Relaxed surfaces of Bi2O3 (P-421c)

Miller indices refer to the conventional cell with roughly a = 7.8 Å, c = 5.7 Å. A slab's termination, or an adsorbate's site, needn't be the most stable one. Unless it was free, the lattice is the bulk crystal's, which may come from another functional.

A (100) slab (16 Bi and 24 O atoms), relaxed in r2SCAN with the first 16 atoms held:
40
Lattice="5.636 0 0 0 7.8503 0 0 0 30.0257" pbc="T T F"
O 5.374 2.268 11.64
Bi 1.448 1.895 12.84
O 0.552 0 13.05
O 3.37 0 13.05
Bi 1.448 5.955 13.261
O 5.374 5.582 14.461
O 0.262 2.515 14.707
Bi 4.266 7.64 14.945
Bi 4.188 3.714 15.08
O 2.556 6.44 15.319
O 3.08 1.657 15.565
Bi 1.37 2.03 16.765
O 2.266 3.925 16.975
O 5.084 3.925 16.975
Bi 1.37 5.82 17.186
O 3.08 6.193 18.386
Bi 3.93 3.753 7.336
O 2.269 4.891 7.571
O 3.117 2.001 8.039
Bi 1.381 2.062 9.228
O 4.959 4.154 9.154
Bi 1.366 5.713 9.387
O 1.957 3.823 10.159
O 3.094 6.157 10.588
O 2.362 1.103 10.796
Bi 4.181 4.23 11.145
Bi 4.312 0.088 11.166
O 0.109 5.692 11.411
O 2.709 1.767 18.614
Bi 4.273 0.304 18.881
Bi 4.142 4.013 18.859
O 0.456 5.028 19.23
O 5.36 2.232 19.438
O 0.861 7.748 19.867
Bi 1.452 1.787 20.638
Bi 1.437 5.988 20.797
O 3.495 0.229 20.871
O 5.337 5.926 21.987
O 0.549 0.965 22.455
Bi 4.524 7.678 22.69
